Relaxed point defects in CsBa7Ir12O38 (R3)

Each is one defect in a periodic cell, named by the atoms that it adds and removes. Nearby atoms may have rearranged, and its site needn't be the most stable one. Unless it was free, the lattice is the bulk crystal's, which may come from another functional.

One O vacancy (Ba7CsIr12O37, net moment 1.7 μB), relaxed in r2SCAN:
57
Lattice="6.7059 3.8716 5.4309 -6.7059 3.8716 5.4309 0 -7.7433 5.4309" pbc="T T T"
Cs 0 0 2.322
Ir 1.051 -3.252 3.587
Ir -3.342 0.716 3.587
Ir 2.291 2.536 3.587
O -0.356 -2.429 4.614
O 2.282 0.906 4.614
O -1.926 1.523 4.614
O 1.891 -3.859 5.247
O -4.287 0.292 5.247
O 2.397 3.567 5.247
O -2.304 -4.048 5.753
O 4.658 0.029 5.753
O -2.354 4.02 5.753
O -2.442 -1.422 6.201
O 2.452 -1.403 6.201
O -0.011 2.825 6.201
Ir 3.356 -3.162 6.299
Ir -4.416 -1.325 6.299
Ir 1.061 4.487 6.299
Ba 0.014 -2.384 7.298
Ba -2.072 1.18 7.298
Ba 2.058 1.204 7.298
O 2.405 -3.55 7.986
O -4.277 -0.308 7.986
O 1.871 3.858 7.986
O 0 0 8.151
O -2.063 -3.75 8.469
O 4.279 0.088 8.469
O -2.216 3.662 8.469
O 4.28 -5.262 8.907
O 0.369 -5.145 8.906
O -6.697 -1.076 8.907
O -4.64 2.253 8.906
O 4.271 2.892 8.906
O 2.417 6.337 8.907
Ba -4.162 -2.384 9.843
Ba 4.146 -2.413 9.843
Ba 0.017 4.797 9.843
Ir -1.048 -4.487 9.991
Ir 4.41 1.336 9.991
Ir -3.362 3.151 9.991
O 0.015 -2.81 10.113
O -2.441 1.392 10.113
O 2.426 1.418 10.113
Ba 0 0 10.688
O 2.043 -1.561 11.527
O -2.374 -0.988 11.527
O 0.331 2.55 11.527
Ir -2.268 -2.528 12.719
Ir 3.323 -0.7 12.719
Ir -1.055 3.228 12.719
O 4.2 -2.452 12.798
O -4.224 -2.411 12.798
O -0.324 -2.384 12.753
O 2.227 0.911 12.753
O -1.903 1.473 12.753
O 0.024 4.863 12.798
